Relaxed structures from a DFT study of Al in place of Hf at the head-to-tail 90° domain wall on (011) in polar orthorhombic (Pca21) HfO2

They can include metastable forms and reference structures, such as a clean host or a free molecule. Learned potentials proposed many of the starting structures, and made any amorphous part.

The defect with the wall at one place (AlHf87O176, charge -1), relaxed in r2SCAN+rVV10:
264
Lattice="7.1141 5.2312 0 0 10.4624 0 3.5564 -0.0795 39.3342" pbc="T T T"
O 1.458 3.358 0.314
O 1.457 8.589 0.318
O 4.875 3.706 0.773
O 1.617 6.035 0.807
Hf 6.693 7.94 0.842
O 4.877 8.937 0.779
O 1.618 11.268 0.81
Hf 6.691 13.171 0.84
Hf 3.177 2.452 0.94
Hf 3.178 7.684 0.936
O 5.044 6.341 0.989
O 5.045 11.573 0.989
O 6.793 9.674 2.135
O 6.791 14.905 2.133
O 2.966 4.053 2.507
O 2.966 9.285 2.508
Hf 4.846 5.032 2.611
O 7.16 7.087 2.609
Hf 4.846 10.263 2.612
O 7.159 12.319 2.608
Hf 1.339 5.388 2.757
O 3.203 6.655 2.762
Hf 1.339 10.618 2.759
O 3.203 11.885 2.764
O 4.964 8.538 3.877
O 4.964 13.769 3.876
O 1.158 3.795 4.342
O 5.431 5.916 4.349
O 1.158 9.026 4.342
O 5.432 11.147 4.35
Hf 3.007 2.766 4.401
Hf 3.007 7.997 4.4
Hf 6.66 7.668 4.548
Hf 6.66 12.899 4.548
O 1.427 1.195 4.611
O 1.427 6.427 4.61
O 3.181 4.509 5.634
O 3.18 9.74 5.634
O 3.663 7.136 6.12
O 6.467 9.244 6.125
O 3.663 12.368 6.12
O 6.467 14.476 6.125
Hf 1.208 5.051 6.194
Hf 1.208 10.281 6.194
Hf 4.869 5.386 6.318
Hf 4.869 10.617 6.318
O 6.737 6.62 6.399
O 6.737 11.851 6.399
O 1.385 3.31 7.423
O 1.385 8.541 7.424
O 4.678 3.817 7.898
O 1.883 5.916 7.9
O 4.678 9.048 7.898
O 1.882 11.148 7.9
Hf 6.521 7.999 7.981
Hf 6.521 13.23 7.981
Hf 3.081 2.446 8.102
Hf 3.081 7.677 8.102
O 4.942 6.437 8.181
O 4.941 11.668 8.181
O 6.707 4.492 9.25
O 6.707 9.723 9.25
O 2.9 4.018 9.676
O 7.2 7.12 9.678
O 2.9 9.249 9.676
O 7.2 12.351 9.678
Hf 4.727 5.069 9.767
Hf 4.727 10.301 9.767
Hf 1.304 5.373 9.89
Hf 1.304 10.605 9.889
O 3.129 6.638 9.955
O 3.129 11.869 9.955
O 4.895 3.347 11.024
O 4.895 8.579 11.024
O 1.199 3.777 11.464
O 5.306 5.993 11.459
O 1.199 9.008 11.464
O 5.306 11.224 11.459
Hf 2.974 2.721 11.581
Hf 6.629 7.726 11.647
Hf 2.974 7.953 11.58
Hf 6.629 12.957 11.647
O 1.356 1.157 11.75
O 1.356 6.388 11.749
O 3.164 4.385 13.038
O 3.164 9.616 13.038
O 6.497 4.125 13.081
O 6.497 9.356 13.081
O 3.506 1.792 13.31
O 3.506 7.023 13.31
Hf 8.273 10.294 13.367
Hf 8.273 15.525 13.367
Hf 4.891 5.376 13.47
O 6.586 6.738 13.452
Hf 4.891 10.607 13.47
O 6.586 11.97 13.452
O 1.367 3.339 14.62
O 1.367 8.57 14.62
O 5.065 3.711 15.087
O 8.297 6.02 15.148
O 5.064 8.942 15.087
O 8.296 11.251 15.148
Hf 3.246 2.708 15.195
Hf 3.246 7.939 15.195
O 4.89 6.348 15.336
Hf 6.76 7.671 15.3
O 4.891 11.579 15.336
Hf 6.761 12.901 15.3
O 3.138 4.445 16.444
O 3.138 9.677 16.444
O 6.971 4.035 16.828
O 6.969 9.267 16.827
O 2.751 1.855 16.942
O 2.749 7.086 16.942
Hf 5.087 5.019 16.961
Hf 5.085 10.252 16.962
Hf 8.59 5.378 17.115
O 6.728 6.632 17.111
Hf 8.589 10.608 17.116
O 6.728 11.863 17.112
O 4.958 3.283 18.183
O 4.957 8.515 18.182
O 4.473 5.899 18.677
O 8.768 9.023 18.665
O 4.475 11.132 18.68
O 8.772 14.254 18.667
Hf 6.914 7.991 18.754
Hf 6.914 13.221 18.756
Hf 3.26 2.426 18.903
Hf 3.261 7.654 18.9
O 8.5 6.426 18.955
O 8.498 11.656 18.955
O 6.733 4.515 19.936
O 6.731 9.745 19.939
O 3.455 3.994 20.445
O 6.232 7.132 20.448
Hf 8.711 5.033 20.542
O 3.462 9.223 20.451
Hf 8.707 10.268 20.548
O 6.236 12.365 20.451
O 3.183 1.368 20.741
Hf 5.042 5.373 20.667
O 3.179 6.599 20.739
Hf 5.046 10.613 20.671
O 8.516 8.508 21.711
O 8.517 13.743 21.72
O 5.248 3.815 22.216
O 8.009 5.898 22.226
O 5.254 9.05 22.23
O 7.998 11.129 22.234
Hf 3.386 2.767 22.333
Hf 3.389 7.999 22.322
Hf 6.828 7.656 22.45
O 4.967 6.441 22.514
O 4.97 11.668 22.522
Hf 6.824 12.891 22.466
O 3.178 4.535 23.474
O 3.187 9.749 23.504
O 2.672 1.909 24.014
O 7.027 3.995 24.003
O 2.668 7.141 24.004
O 7.051 9.213 24.016
Hf 5.169 5.047 24.098
Hf 5.188 10.269 24.1
Hf 8.607 5.381 24.228
Hf 8.607 10.618 24.245
O 6.755 6.602 24.291
O 6.755 11.834 24.314
O 4.96 3.261 25.217
O 4.975 8.515 25.275
O 4.469 5.895 25.773
O 8.863 9.047 25.805
O 4.463 11.12 25.774
O 8.762 14.276 25.803
Hf 6.972 7.984 25.89
Hf 6.9 13.255 25.922
Hf 3.305 2.43 26.032
Hf 3.269 7.653 25.992
O 8.535 6.427 26.077
O 8.536 11.656 26.094
O 6.614 4.522 27.136
O 6.781 9.716 27.067
O 6.209 7.069 27.504
O 3.644 4.036 27.608
Hf 8.675 5.009 27.646
Al 5.029 5.511 27.558
O 3.453 9.194 27.557
O 6.222 12.315 27.565
Hf 8.843 10.241 27.653
Hf 5.06 10.532 27.746
O 3.21 1.339 27.835
O 3.264 6.576 27.8
O 8.546 8.456 28.768
O 8.535 13.69 28.816
O 5.244 8.913 29.343
O 8.094 11.077 29.344
Hf 3.422 2.691 29.415
O 8.096 5.861 29.365
Hf 3.41 7.895 29.394
O 5.041 6.225 29.476
Hf 6.831 7.549 29.478
Hf 6.845 12.813 29.542
O 5.236 3.556 29.573
O 5.004 11.491 29.594
O 3.185 4.433 30.65
O 3.213 9.648 30.642
O 7.091 3.938 31.146
Hf 5.202 4.969 31.121
O 9.874 7.056 31.14
O 7.056 9.15 31.102
O 9.877 12.279 31.12
Hf 5.198 10.188 31.188
Hf 8.656 5.311 31.329
Hf 8.632 10.535 31.317
O 6.758 6.549 31.376
O 6.767 11.774 31.406
O 5.018 8.462 32.434
O 5.032 3.256 32.492
O 4.52 5.833 32.894
O 8.826 8.963 32.912
O 4.517 11.063 32.904
O 8.847 14.2 32.924
Hf 6.991 7.907 32.958
Hf 6.995 13.161 32.974
Hf 3.331 2.377 33.091
Hf 3.326 7.584 33.091
O 8.556 6.352 33.184
O 8.569 11.586 33.177
O 6.821 4.399 34.298
O 6.8 9.631 34.26
O 3.478 3.941 34.702
O 6.309 7.039 34.676
O 3.502 9.164 34.698
O 6.323 12.263 34.686
Hf 8.794 4.986 34.763
Hf 8.774 10.221 34.758
O 3.262 1.332 34.949
Hf 5.09 5.286 34.85
Hf 5.095 10.525 34.874
O 3.255 6.559 34.953
O 8.604 8.509 36.053
O 8.618 13.739 36.06
O 5.183 3.688 36.482
O 8.209 5.916 36.467
O 5.194 8.926 36.487
O 8.195 11.141 36.466
Hf 3.412 2.637 36.569
Hf 6.872 7.64 36.63
Hf 3.424 7.865 36.568
Hf 6.874 12.88 36.632
O 5.029 6.295 36.733
O 5.024 11.531 36.745
O 6.996 4.035 38.109
O 6.998 9.26 38.121
O 10.332 9.52 38.074
O 10.337 14.752 38.076
O 9.998 6.937 38.311
O 10.003 12.165 38.308
Hf 5.22 4.987 38.352
O 6.896 6.65 38.446
Hf 5.224 10.218 38.358
O 6.899 11.886 38.447
Hf 8.608 5.292 38.452
Hf 8.605 10.524 38.452

The defect with the wall at one place (AlHf87O176, charge -1), relaxed in r2SCAN+rVV10:
264
Lattice="7.1141 5.2312 0 0 10.4624 0 3.5564 -0.0795 39.3342" pbc="T T T"
O 1.426 3.374 0.297
O 1.426 8.606 0.298
O 4.842 3.747 0.764
O 1.611 6.056 0.825
O 4.842 8.979 0.763
O 1.612 11.286 0.826
Hf 6.661 7.976 0.872
Hf 6.661 13.207 0.872
Hf 3.146 2.475 0.978
O 5.017 6.384 1.014
Hf 3.147 7.707 0.977
O 5.017 11.615 1.014
O 6.769 9.713 2.121
O 6.769 14.944 2.121
O 2.936 4.07 2.505
O 2.938 9.303 2.505
Hf 4.82 5.055 2.638
O 7.158 7.123 2.618
Hf 4.821 10.288 2.639
O 7.157 12.354 2.619
Hf 1.317 5.415 2.792
O 3.179 6.668 2.788
Hf 1.318 10.645 2.793
O 3.18 11.899 2.789
O 4.95 8.551 3.859
O 4.95 13.782 3.86
O 1.135 3.828 4.344
O 1.139 9.06 4.342
Hf 2.992 2.794 4.433
O 5.434 5.935 4.354
Hf 2.993 8.027 4.431
O 5.433 11.168 4.357
O 1.409 1.23 4.632
O 1.408 6.462 4.632
Hf 6.646 7.691 4.577
Hf 6.648 12.925 4.58
O 3.174 4.552 5.613
O 3.176 9.781 5.616
O 3.675 7.168 6.125
O 6.445 9.259 6.128
O 3.671 12.401 6.128
O 6.452 14.492 6.121
Hf 1.196 5.069 6.218
Hf 1.2 10.304 6.226
Hf 4.865 5.409 6.344
Hf 4.861 10.649 6.347
O 6.728 6.635 6.416
O 6.724 11.867 6.418
O 1.391 3.317 7.396
O 1.391 8.544 7.388
O 4.659 3.851 7.893
O 1.898 5.934 7.902
O 4.653 9.086 7.907
O 1.909 11.165 7.911
Hf 6.518 8.035 7.998
Hf 6.522 13.266 8.01
Hf 3.083 2.465 8.143
Hf 3.079 7.692 8.127
O 4.941 6.477 8.191
O 4.938 11.704 8.199
O 6.729 4.572 9.15
O 6.72 9.785 9.181
O 2.88 4.031 9.68
O 7.239 7.178 9.681
O 2.856 9.249 9.693
O 7.235 12.407 9.69
Hf 4.739 5.083 9.775
Hf 4.719 10.305 9.777
Hf 1.3 5.418 9.905
Hf 1.3 10.654 9.922
O 3.152 6.638 9.968
O 3.153 11.87 9.991
O 4.948 3.297 10.894
O 4.932 8.552 10.952
O 5.439 5.931 11.449
O 1.145 3.85 11.479
O 1.044 9.084 11.482
O 5.444 11.157 11.451
Hf 3.007 2.829 11.599
Hf 2.936 8.02 11.568
Hf 6.638 7.69 11.669
Hf 6.602 12.929 11.708
O 1.372 1.23 11.771
O 1.371 6.463 11.754
O 3.126 9.752 12.745
O 3.292 4.558 12.812
O 3.684 1.889 13.242
Al 4.879 5.547 13.235
O 3.698 7.104 13.181
O 6.455 9.231 13.234
O 6.262 4.073 13.285
Hf 1.233 5.045 13.323
Hf 8.178 15.509 13.33
Hf 4.848 10.568 13.423
O 6.643 6.612 13.477
O 6.697 11.838 13.512
O 1.36 8.493 14.445
O 1.373 3.264 14.493
O 1.812 0.651 15.021
O 1.811 5.898 15.042
O 4.663 8.95 15.02
Hf 6.498 7.932 15.072
Hf 6.485 13.19 15.092
Hf 3.063 2.387 15.219
O 4.671 3.592 15.25
O 4.866 6.262 15.153
Hf 3.076 7.585 15.155
O 4.903 11.527 15.271
O 6.721 4.469 16.327
O 6.694 9.685 16.318
O 2.816 3.974 16.822
Hf 4.706 5.006 16.798
O 7.144 7.084 16.797
O 2.851 9.186 16.779
O 7.147 12.323 16.817
Hf 4.71 10.225 16.865
Hf 8.389 5.34 16.994
Hf 8.366 10.579 17.006
O 3.14 1.348 17.083
O 3.149 6.586 17.053
O 4.889 8.498 18.111
O 4.875 3.292 18.169
O 5.387 5.869 18.572
Hf 2.916 7.944 18.635
O 8.173 9.005 18.601
O 5.39 11.1 18.581
O 8.194 14.231 18.589
Hf 2.911 2.735 18.651
Hf 6.581 7.62 18.769
Hf 6.576 12.876 18.768
O 8.451 6.391 18.854
O 8.465 11.62 18.861
O 3.107 9.669 19.935
O 3.086 4.436 19.974
O 3.583 1.838 20.363
O 6.428 3.978 20.379
Hf 8.247 5.026 20.435
O 3.598 7.076 20.354
O 6.404 9.2 20.376
Hf 8.226 10.254 20.44
Hf 4.816 5.322 20.528
O 6.653 6.595 20.631
Hf 4.812 10.562 20.551
O 6.645 11.831 20.626
O 8.402 8.543 21.737
O 8.417 13.776 21.73
O 8.828 5.944 22.143
O 8.814 11.182 22.144
O 4.721 3.726 22.159
Hf 6.482 7.902 22.245
O 4.711 8.963 22.164
Hf 6.494 13.137 22.246
Hf 3.032 2.453 22.31
Hf 3.034 7.676 22.308
O 4.878 6.333 22.41
O 4.882 11.569 22.422
O 6.687 4.327 23.749
O 2.91 4.069 23.79
O 2.908 9.293 23.802
O 6.682 9.559 23.751
Hf 4.685 5.024 24.029
O 7.021 6.972 23.984
Hf 4.682 10.255 24.035
O 7.025 12.206 23.987
O 3.008 1.457 24.125
Hf 8.414 5.329 24.129
O 3.011 6.684 24.124
Hf 8.412 10.559 24.128
O 4.892 3.317 25.327
O 4.893 8.548 25.33
O 4.739 5.995 25.818
O 8.587 8.892 25.786
O 4.737 11.228 25.82
O 8.584 14.123 25.791
Hf 3.172 2.41 25.95
Hf 3.171 7.643 25.946
Hf 6.771 7.894 25.853
Hf 6.769 13.125 25.855
O 8.419 6.297 26
O 8.419 11.527 26
O 6.67 4.397 27.147
O 6.672 9.628 27.146
O 3.383 4.012 27.518
O 3.383 9.243 27.518
Hf 8.616 4.988 27.623
O 6.307 7.043 27.621
Hf 8.617 10.22 27.623
O 6.306 12.273 27.622
O 3.147 1.381 27.774
Hf 5.01 5.345 27.768
O 3.147 6.613 27.772
Hf 5.011 10.575 27.77
O 8.5 8.495 28.888
O 8.5 13.726 28.889
Hf 3.342 2.723 29.412
O 5.191 3.751 29.353
O 8.034 5.873 29.362
Hf 3.342 7.954 29.411
O 5.192 8.982 29.353
O 8.034 11.105 29.361
O 4.922 6.383 29.621
Hf 6.803 7.625 29.56
O 4.923 11.614 29.622
Hf 6.803 12.856 29.56
O 3.169 4.465 30.646
O 3.169 9.697 30.646
O 6.997 3.97 31.137
O 9.801 7.093 31.131
O 6.997 9.201 31.137
O 9.801 12.324 31.131
Hf 5.141 5.007 31.205
Hf 5.141 10.238 31.206
Hf 8.595 5.342 31.33
Hf 8.595 10.573 31.33
O 6.727 6.577 31.411
O 6.727 11.808 31.411
O 4.965 3.267 32.435
O 4.965 8.498 32.435
O 4.467 5.873 32.911
O 8.786 9.004 32.91
O 4.467 11.104 32.911
O 8.786 14.235 32.909
Hf 6.942 7.956 32.992
Hf 6.942 13.187 32.992
Hf 3.268 2.403 33.114
Hf 3.268 7.634 33.113
O 8.522 6.394 33.192
O 8.522 11.625 33.192
O 6.757 4.448 34.263
O 6.757 9.679 34.263
O 3.449 3.975 34.688
O 6.264 7.076 34.689
O 3.449 9.206 34.688
O 6.264 12.307 34.689
Hf 8.737 5.026 34.778
Hf 8.737 10.258 34.778
Hf 5.045 5.33 34.901
Hf 5.046 10.561 34.901
O 3.221 1.363 34.966
O 3.221 6.594 34.966
O 8.569 8.535 36.036
O 8.569 13.766 36.036
O 5.15 3.733 36.475
O 8.159 5.95 36.47
O 5.15 8.964 36.475
O 8.159 11.181 36.47
Hf 3.376 2.678 36.592
Hf 3.376 7.909 36.592
Hf 6.835 7.683 36.658
Hf 6.835 12.914 36.658
O 4.993 6.344 36.761
O 4.993 11.576 36.761
O 6.966 4.083 38.091
O 6.966 9.314 38.092
O 10.299 9.572 38.051
O 10.299 14.803 38.051
O 9.958 6.979 38.322
O 9.958 12.21 38.322
Hf 5.19 5.019 38.378
Hf 5.19 10.251 38.378
Hf 8.572 5.333 38.482
O 6.878 6.696 38.463
Hf 8.572 10.564 38.482
O 6.878 11.927 38.463

The defect with the wall at one place (AlHf87O176, charge -1), relaxed in r2SCAN+rVV10:
264
Lattice="7.1141 5.2312 0 0 10.4624 0 3.5564 -0.0795 39.3342" pbc="T T T"
O 1.452 3.368 0.303
O 1.452 8.6 0.303
O 4.87 3.728 0.767
O 1.619 6.05 0.813
O 4.87 8.959 0.767
O 1.619 11.281 0.813
Hf 6.687 7.958 0.854
Hf 6.687 13.19 0.854
Hf 3.173 2.466 0.954
O 5.041 6.364 0.999
Hf 3.173 7.698 0.954
O 5.041 11.595 0.998
O 6.789 9.694 2.124
O 6.789 14.926 2.124
O 2.959 4.066 2.501
O 2.959 9.297 2.501
Hf 4.841 5.046 2.621
O 7.163 7.106 2.611
Hf 4.841 10.278 2.622
O 7.163 12.338 2.611
Hf 1.335 5.404 2.771
O 3.197 6.664 2.772
Hf 1.335 10.635 2.772
O 3.197 11.895 2.772
O 4.961 8.548 3.865
O 4.961 13.779 3.865
O 1.151 3.814 4.337
O 5.434 5.93 4.349
O 1.151 9.045 4.337
O 5.434 11.161 4.349
Hf 3.003 2.784 4.411
Hf 3.003 8.015 4.412
O 1.421 1.216 4.617
O 1.42 6.448 4.617
Hf 6.657 7.684 4.56
Hf 6.657 12.915 4.56
O 3.178 4.532 5.622
O 3.179 9.763 5.622
O 3.665 7.155 6.119
O 6.46 9.258 6.12
O 3.666 12.387 6.119
O 6.46 14.489 6.12
Hf 1.204 5.066 6.203
Hf 1.204 10.297 6.203
Hf 4.865 5.402 6.329
Hf 4.865 10.634 6.329
O 6.73 6.632 6.404
O 6.73 11.863 6.404
O 1.382 3.322 7.411
O 1.382 8.552 7.411
O 4.67 3.837 7.892
O 1.885 5.932 7.898
O 4.671 9.068 7.893
O 1.885 11.163 7.897
Hf 6.517 8.018 7.989
Hf 6.517 13.249 7.989
Hf 3.078 2.464 8.113
Hf 3.078 7.695 8.114
O 4.934 6.46 8.184
O 4.934 11.691 8.185
O 6.704 4.517 9.232
O 6.705 9.747 9.237
O 2.894 4.034 9.669
O 7.202 7.14 9.675
O 2.892 9.265 9.67
O 7.201 12.371 9.676
Hf 4.723 5.088 9.773
Hf 4.723 10.317 9.774
Hf 1.301 5.392 9.899
Hf 1.299 10.623 9.9
O 3.123 6.652 9.96
O 3.121 11.883 9.959
O 4.893 3.36 11.01
O 4.892 8.589 11.009
O 1.196 3.797 11.456
O 5.311 6.008 11.455
O 1.185 9.029 11.453
O 5.306 11.241 11.455
Hf 2.971 2.74 11.587
Hf 2.966 7.976 11.589
Hf 6.625 7.745 11.656
Hf 6.623 12.972 11.656
O 1.347 1.181 11.753
O 1.351 6.411 11.753
O 3.163 4.408 13.027
O 3.155 9.651 13.001
O 6.488 4.143 13.076
O 6.493 9.381 13.064
O 3.506 1.812 13.309
O 3.511 7.048 13.308
Hf 8.27 10.31 13.372
Hf 8.265 15.546 13.374
Hf 4.888 5.4 13.478
O 6.576 6.76 13.457
Hf 4.884 10.617 13.479
O 6.58 11.98 13.457
O 1.362 3.353 14.614
O 1.366 8.585 14.601
O 5.063 3.729 15.087
O 5.051 8.954 15.061
O 8.322 11.278 15.142
Hf 3.241 2.725 15.199
O 8.28 6.034 15.153
Hf 3.233 7.946 15.216
O 4.885 6.362 15.345
Hf 6.752 7.684 15.324
O 4.883 11.599 15.334
Hf 6.761 12.918 15.302
O 3.124 9.693 16.424
O 3.134 4.447 16.463
O 6.982 4.04 16.831
O 6.958 9.289 16.807
O 2.742 1.864 16.936
Hf 5.095 5.025 16.964
O 2.744 7.098 16.959
Hf 5.073 10.268 16.959
Hf 8.581 5.394 17.133
O 6.727 6.642 17.125
Hf 8.582 10.621 17.117
O 6.732 11.875 17.096
O 4.945 8.504 18.127
O 4.961 3.295 18.191
O 4.481 5.9 18.668
O 1.696 9.027 18.685
O 8.705 9.024 18.678
O 4.484 11.134 18.668
Hf 6.851 8.02 18.8
Hf 6.923 13.215 18.763
Hf 3.247 2.426 18.888
Hf 3.284 7.667 18.928
O 8.496 6.42 18.97
O 8.491 11.652 18.954
O 6.758 4.477 19.962
O 6.589 9.743 20.033
O 3.417 3.973 20.436
O 6.21 7.081 20.45
Al 5.01 10.737 20.447
O 6.203 12.298 20.389
O 3.611 9.274 20.488
Hf 8.633 10.236 20.527
Hf 8.805 15.468 20.535
Hf 5.036 5.298 20.629
O 3.231 1.347 20.682
O 3.182 6.571 20.716
O 8.51 8.46 21.707
O 8.524 13.69 21.661
O 5.215 3.68 22.225
O 8.069 5.846 22.228
O 8.072 11.093 22.248
Hf 3.378 2.667 22.278
Hf 3.395 7.924 22.299
Hf 6.819 7.582 22.427
O 5.21 8.789 22.45
O 5.018 11.453 22.351
Hf 6.806 12.782 22.361
O 4.979 6.261 22.476
O 3.186 4.422 23.521
O 3.16 9.668 23.531
O 2.736 1.818 24.002
O 7.034 3.917 23.983
O 2.73 7.059 24.022
O 7.068 9.166 24.025
Hf 5.176 10.199 24.002
Hf 5.172 4.955 24.071
Hf 8.605 5.306 24.199
Hf 8.628 10.546 24.21
O 6.739 6.542 24.289
O 6.728 11.78 24.258
O 4.986 3.222 25.3
O 5 8.477 25.355
O 4.482 5.83 25.788
O 8.835 8.976 25.808
O 4.486 11.061 25.779
Hf 6.966 13.149 25.836
O 8.814 14.202 25.798
Hf 6.97 7.94 25.853
Hf 3.298 2.346 25.973
Hf 3.303 7.601 25.972
O 8.542 6.361 26.058
O 8.527 11.59 26.065
O 6.766 4.443 27.067
O 6.787 9.675 27.101
O 3.502 3.926 27.582
Hf 8.746 4.98 27.633
O 6.282 7.063 27.572
O 3.479 9.167 27.586
Hf 8.765 10.209 27.638
O 6.268 12.302 27.562
Hf 5.076 10.542 27.727
O 3.205 1.316 27.845
Hf 5.08 5.316 27.751
O 3.213 6.551 27.841
O 8.561 8.464 28.868
O 8.549 13.696 28.861
Hf 3.431 2.697 29.413
O 5.281 3.75 29.359
O 8.053 5.84 29.351
Hf 3.423 7.932 29.414
O 5.273 8.976 29.356
O 8.063 11.076 29.351
Hf 6.86 7.599 29.532
Hf 6.858 12.824 29.53
O 4.994 6.364 29.624
O 4.997 11.59 29.614
O 3.227 4.449 30.641
O 3.223 9.68 30.642
O 7.058 3.94 31.141
O 9.846 7.071 31.13
O 7.056 9.174 31.137
O 9.843 12.305 31.132
Hf 5.209 4.99 31.195
Hf 5.206 10.221 31.19
Hf 8.645 5.321 31.317
Hf 8.648 10.552 31.316
O 6.781 6.558 31.406
O 6.779 11.787 31.404
O 5.014 3.247 32.432
O 5.014 8.479 32.431
O 4.516 5.852 32.908
O 8.835 8.985 32.911
O 4.516 11.082 32.906
O 8.835 14.216 32.913
Hf 6.993 7.934 32.979
Hf 6.994 13.164 32.978
Hf 3.317 2.381 33.099
Hf 3.317 7.613 33.099
O 8.565 6.371 33.187
O 8.565 11.602 33.187
O 6.8 4.425 34.263
O 6.801 9.656 34.264
O 3.491 3.954 34.689
O 6.306 7.058 34.685
O 3.492 9.185 34.69
O 6.305 12.289 34.685
Hf 8.78 5.006 34.766
Hf 8.78 10.237 34.766
Hf 5.089 5.311 34.885
Hf 5.089 10.542 34.885
O 3.258 1.344 34.958
O 3.258 6.576 34.959
O 8.607 8.519 36.04
O 8.607 13.751 36.04
O 5.187 3.716 36.478
O 8.191 5.929 36.465
O 5.188 8.947 36.478
O 8.191 11.16 36.465
Hf 3.414 2.658 36.577
Hf 6.871 7.664 36.643
Hf 3.414 7.89 36.577
Hf 6.871 12.895 36.643
O 5.025 6.325 36.751
O 5.025 11.556 36.75
O 6.997 4.056 38.102
O 6.997 9.287 38.102
O 10.332 9.551 38.056
O 10.332 14.782 38.056
O 9.987 6.962 38.311
O 9.988 12.193 38.311
Hf 5.221 5.005 38.365
Hf 5.221 10.236 38.365
Hf 8.604 5.314 38.464
O 6.9 6.672 38.454
Hf 8.604 10.545 38.464
O 6.9 11.903 38.453
